Relaxed surfaces of Hg4CdTe5 (P3m1)

Miller indices refer to the conventional cell with roughly a = 4.7 Å, c = 38.5 Å. A slab's termination, or an adsorbate's site, needn't be the most stable one. Unless it was free, the lattice is the bulk crystal's, which may come from another functional.

A (11-20) slab with Hg2 beyond the crystal's formula (Cd10Hg42Te50), relaxed in r2SCAN+rVV10:
102
Lattice="7.9781 0 0 0 37.8335 0 0 0 28.1985" pbc="T T F"
Hg 0.029 2.302 8.097
Te 6.785 6.531 9.248
Te 3.801 2.778 9.285
Te 3.858 10.326 9.309
Te 6.778 14.098 9.286
Te 3.882 17.879 9.304
Te 6.76 21.662 9.305
Te 3.891 25.451 9.306
Te 6.756 29.241 9.305
Te 3.884 33.035 9.304
Te 6.771 36.821 9.304
Cd 6.263 3.892 9.922
Hg 4.421 0.212 10.068
Hg 4.452 7.748 10.071
Cd 6.205 11.525 10.105
Hg 4.429 15.293 10.089
Hg 6.233 19.072 10.106
Hg 4.413 22.86 10.109
Hg 6.239 26.649 10.11
Hg 4.409 30.443 10.106
Hg 6.231 34.226 10.116
Cd 2.697 3.625 11.72
Hg 7.875 7.354 11.681
Cd 2.715 11.184 11.72
Hg 7.85 15.001 11.702
Hg 2.834 18.795 11.722
Hg 7.807 22.585 11.72
Hg 2.845 26.38 11.718
Hg 7.804 30.168 11.718
Hg 2.835 33.961 11.719
Hg 7.844 37.74 11.72
Te 2.636 6.474 11.788
Te 0.023 10.232 11.791
Te 2.608 14.034 11.79
Te 0.079 17.835 11.804
Te 2.588 21.625 11.807
Te 0.087 25.414 11.806
Te 2.584 29.208 11.805
Te 0.082 32.996 11.811
Te 2.611 36.791 11.794
Te 7.953 2.746 11.854
Te 3.924 2.691 14.099
Cd 6.553 3.69 14.099
Te 6.641 6.517 14.099
Hg 3.942 7.438 14.099
Te 3.977 10.283 14.099
Cd 6.679 11.157 14.099
Te 6.678 14.017 14.099
Hg 3.983 14.89 14.099
Te 3.982 17.775 14.099
Hg 6.656 18.68 14.099
Te 6.662 21.568 14.099
Hg 3.992 22.48 14.099
Te 3.989 25.365 14.099
Hg 6.663 26.27 14.099
Te 6.659 29.155 14.099
Hg 3.986 30.063 14.099
Te 3.982 32.946 14.099
Hg 6.652 33.864 14.099
Te 6.668 36.735 14.099
Hg 3.998 37.66 14.099
Te 7.953 2.746 16.345
Te 2.636 6.474 16.411
Te 0.023 10.232 16.407
Te 2.608 14.034 16.409
Te 0.079 17.835 16.395
Te 2.588 21.625 16.391
Te 0.087 25.414 16.392
Te 2.584 29.208 16.393
Te 0.082 32.996 16.388
Te 2.611 36.791 16.404
Cd 2.697 3.625 16.479
Hg 7.875 7.354 16.518
Cd 2.715 11.184 16.478
Hg 7.85 15.001 16.496
Hg 2.834 18.795 16.476
Hg 7.807 22.585 16.479
Hg 2.845 26.38 16.48
Hg 7.804 30.168 16.48
Hg 2.835 33.961 16.48
Hg 7.844 37.74 16.478
Hg 4.421 0.212 18.13
Hg 4.452 7.748 18.127
Cd 6.205 11.525 18.094
Hg 4.429 15.293 18.11
Hg 6.233 19.072 18.092
Hg 4.413 22.86 18.09
Hg 6.239 26.649 18.088
Hg 4.409 30.443 18.092
Hg 6.231 34.226 18.082
Cd 6.263 3.892 18.277
Te 3.801 2.778 18.913
Te 3.858 10.326 18.889
Te 6.778 14.098 18.912
Te 3.882 17.879 18.895
Te 6.76 21.662 18.894
Te 3.891 25.451 18.893
Te 6.756 29.241 18.893
Te 3.884 33.035 18.895
Te 6.771 36.821 18.894
Te 6.785 6.531 18.95
Hg 0.029 2.302 20.102

A (11-20) slab with Hg4 beyond the crystal's formula (Cd10Hg44Te50), relaxed in r2SCAN+rVV10:
104
Lattice="7.9781 0 0 0 37.8335 0 0 0 28.1985" pbc="T T F"
Hg 0.054 2.282 8.092
Hg 0.103 9.919 8.061
Te 6.803 6.499 9.249
Te 6.775 14.039 9.248
Te 3.821 2.745 9.289
Te 3.817 10.268 9.285
Te 3.877 17.809 9.303
Te 6.747 21.61 9.308
Te 3.884 25.404 9.307
Te 6.752 29.195 9.308
Te 3.887 32.992 9.307
Te 6.779 36.78 9.304
Cd 6.282 3.855 9.934
Cd 6.276 11.393 9.919
Hg 4.453 7.699 10.048
Hg 4.433 0.176 10.071
Hg 4.43 15.218 10.083
Hg 6.219 19.02 10.105
Hg 4.4 22.812 10.11
Hg 6.231 26.602 10.112
Hg 4.407 30.398 10.111
Hg 6.233 34.186 10.116
Cd 2.708 3.596 11.719
Hg 7.89 7.376 11.677
Cd 2.691 11.124 11.707
Hg 7.843 14.918 11.673
Hg 2.804 18.736 11.705
Hg 7.795 22.533 11.724
Hg 2.837 26.326 11.723
Hg 7.803 30.122 11.72
Hg 2.839 33.919 11.722
Hg 7.856 37.692 11.721
Te 2.641 6.443 11.784
Te 7.957 10.228 11.844
Te 2.604 13.974 11.788
Te 0.061 17.765 11.797
Te 2.575 21.57 11.803
Te 0.078 25.364 11.807
Te 2.581 29.158 11.806
Te 0.085 32.953 11.81
Te 2.623 36.752 11.797
Te 7.971 2.701 11.856
Te 3.94 2.662 14.099
Cd 6.573 3.656 14.099
Te 6.674 6.479 14.099
Hg 3.979 7.37 14.099
Te 3.924 10.221 14.099
Cd 6.576 11.177 14.099
Te 6.654 14.013 14.099
Hg 3.952 14.879 14.099
Te 3.957 17.749 14.099
Hg 6.648 18.606 14.099
Te 6.654 21.503 14.099
Hg 3.983 22.409 14.099
Te 3.981 25.304 14.099
Hg 6.652 26.219 14.099
Te 6.656 29.107 14.099
Hg 3.982 30.013 14.099
Te 3.987 32.9 14.099
Hg 6.656 33.818 14.099
Te 6.677 36.692 14.099
Hg 4.011 37.632 14.099
Te 7.971 2.701 16.342
Te 2.641 6.443 16.415
Te 7.957 10.228 16.354
Te 2.604 13.974 16.411
Te 0.061 17.765 16.402
Te 2.575 21.57 16.395
Te 0.078 25.364 16.391
Te 2.581 29.158 16.393
Te 0.085 32.953 16.389
Te 2.623 36.752 16.402
Cd 2.708 3.596 16.48
Hg 7.89 7.376 16.522
Cd 2.691 11.124 16.491
Hg 7.843 14.918 16.526
Hg 2.804 18.736 16.494
Hg 7.795 22.533 16.475
Hg 2.837 26.326 16.476
Hg 7.803 30.122 16.479
Hg 2.839 33.919 16.476
Hg 7.856 37.692 16.477
Hg 4.433 0.176 18.127
Hg 4.43 15.218 18.116
Hg 6.219 19.02 18.093
Hg 4.4 22.812 18.089
Hg 6.231 26.602 18.087
Hg 4.407 30.398 18.088
Hg 6.233 34.186 18.082
Hg 4.453 7.699 18.151
Cd 6.282 3.855 18.265
Cd 6.276 11.393 18.279
Te 3.821 2.745 18.91
Te 6.803 6.499 18.949
Te 3.817 10.268 18.913
Te 3.877 17.809 18.896
Te 6.747 21.61 18.89
Te 3.884 25.404 18.892
Te 6.752 29.195 18.89
Te 3.887 32.992 18.891
Te 6.779 36.78 18.894
Te 6.775 14.039 18.951
Hg 0.054 2.282 20.106
Hg 0.103 9.919 20.138

A (11-20) slab with Hg6 beyond the crystal's formula (Cd10Hg46Te50), relaxed in r2SCAN+rVV10:
106
Lattice="7.9781 0 0 0 37.8335 0 0 0 28.1985" pbc="T T F"
Hg 3.33 37.367 7.135
Hg 0.029 32.504 8.118
Hg 1.474 35.314 8.5
Te 3.708 2.906 9.308
Te 6.699 6.59 9.292
Te 3.775 10.391 9.305
Te 6.719 14.143 9.281
Te 3.83 17.92 9.297
Te 6.728 21.696 9.298
Te 3.873 25.493 9.302
Te 6.824 29.215 9.284
Te 3.84 32.954 9.3
Te 6.602 36.894 9.296
Hg 4.229 0.294 10.027
Hg 6.174 34.257 10.009
Cd 6.086 4.026 10.118
Hg 4.362 7.816 10.077
Cd 6.128 11.575 10.101
Hg 4.37 15.335 10.087
Hg 6.183 19.108 10.097
Hg 4.382 22.898 10.099
Hg 6.239 26.639 10.122
Hg 4.478 30.386 10.105
Hg 7.783 7.437 11.722
Cd 2.65 11.232 11.729
Hg 7.793 15.049 11.695
Hg 2.791 18.838 11.718
Hg 7.775 22.587 11.723
Hg 2.811 26.398 11.719
Hg 7.831 30.233 11.687
Hg 2.742 33.912 11.688
Hg 7.766 37.663 11.711
Te 7.888 2.715 11.79
Cd 2.591 3.704 11.75
Te 2.542 6.551 11.797
Te 7.928 10.3 11.799
Te 2.549 14.081 11.79
Te 0.033 17.88 11.798
Te 2.564 21.666 11.808
Te 0.074 25.415 11.829
Te 2.598 29.23 11.807
Te 7.946 33.062 11.836
Te 2.517 36.769 11.784
Te 3.862 2.751 14.099
Cd 6.562 3.632 14.099
Te 6.565 6.493 14.099
Hg 3.891 7.467 14.099
Te 3.917 10.32 14.099
Cd 6.602 11.234 14.099
Te 6.618 14.085 14.099
Hg 3.918 14.941 14.099
Te 3.928 17.82 14.099
Hg 6.607 18.7 14.099
Te 6.621 21.587 14.099
Hg 3.962 22.536 14.099
Te 3.985 25.411 14.099
Hg 6.652 26.343 14.099
Te 6.7 29.212 14.099
Hg 4.017 30.071 14.099
Te 3.89 32.955 14.099
Hg 6.513 33.963 14.099
Te 6.516 36.804 14.099
Hg 3.82 37.731 14.099
Te 7.888 2.715 16.409
Cd 2.591 3.704 16.448
Te 2.542 6.551 16.401
Te 7.928 10.3 16.399
Te 2.549 14.081 16.408
Te 0.033 17.88 16.4
Te 2.564 21.666 16.391
Te 0.074 25.415 16.37
Te 2.598 29.23 16.392
Te 7.946 33.062 16.362
Te 2.517 36.769 16.415
Hg 7.783 7.437 16.477
Cd 2.65 11.232 16.469
Hg 7.793 15.049 16.504
Hg 2.791 18.838 16.481
Hg 7.775 22.587 16.476
Hg 2.811 26.398 16.48
Hg 7.831 30.233 16.511
Hg 2.742 33.912 16.511
Hg 7.766 37.663 16.487
Cd 6.086 4.026 18.08
Hg 4.362 7.816 18.121
Cd 6.128 11.575 18.098
Hg 4.37 15.335 18.112
Hg 6.183 19.108 18.102
Hg 4.382 22.898 18.099
Hg 6.239 26.639 18.076
Hg 4.478 30.386 18.093
Hg 4.229 0.294 18.172
Hg 6.174 34.257 18.19
Te 3.708 2.906 18.89
Te 6.699 6.59 18.906
Te 3.775 10.391 18.894
Te 6.719 14.143 18.917
Te 3.83 17.92 18.902
Te 6.728 21.696 18.901
Te 3.873 25.493 18.897
Te 6.824 29.215 18.915
Te 3.84 32.954 18.898
Te 6.602 36.894 18.902
Hg 1.474 35.314 19.699
Hg 0.029 32.504 20.081
Hg 3.33 37.367 21.063
